Relaxed structures: Fm-3m Ag(100) on Fm-3m RbF(100)

2 cells of Ag(100) on 1 of RbF(100), with [010] along [011]; the film is strained by −3.2% and −3.2% in the plane and +4.2% along its normal. The learned potential PET-MAD placed the film on the substrate, for up to three pairs of terminations. DFT then relaxed up to 6 Å on each side of the interface, with the rest of the substrate held and the rest of the film rigid, and the same atoms of each slab alone.

The interface (Ag12F7Rb7), relaxed in r2SCAN+rVV10:
26
Lattice="3.9514 0 0 0 3.9514 0 0 0 44.8" pbc="T T F"
Rb 0 0.001 7.218
F 1.975 1.975 7.271
F 0.001 0.005 9.992
Rb 1.985 1.984 10.023
Rb 0 0 12.818
F 1.976 1.976 12.818
F 0 0 15.612
Rb 1.976 1.976 15.612
Rb 0 0 18.406
F 1.976 1.976 18.406
Rb 1.99 1.944 21.206
F 0.014 3.92 21.183
Rb 0.035 3.885 23.948
F 2.01 1.908 24.015
Ag 2.01 1.889 26.91
Ag 0.034 3.864 27.137
Ag 0.034 1.887 29.133
Ag 2.01 3.862 29.133
Ag 2.011 1.886 31.255
Ag 0.035 3.862 31.258
Ag 0.037 1.886 33.377
Ag 2.012 3.862 33.377
Ag 2.005 1.879 35.509
Ag 0.029 3.855 35.509
Ag 0.029 1.88 37.612
Ag 2.005 3.856 37.612

The strained slab of Fm-3m Ag(100) alone (Ag12), relaxed in r2SCAN+rVV10:
12
Lattice="3.9514 0 0 0 3.9514 0 0 0 24" pbc="T T F"
Ag 2.011 1.876 6.701
Ag 0.036 3.852 6.701
Ag 0.036 1.876 8.805
Ag 2.011 3.851 8.805
Ag 2.014 1.876 10.936
Ag 0.038 3.852 10.936
Ag 0.041 1.878 13.064
Ag 2.016 3.854 13.064
Ag 2.009 1.871 15.196
Ag 0.033 3.847 15.196
Ag 0.033 1.872 17.299
Ag 2.009 3.848 17.299
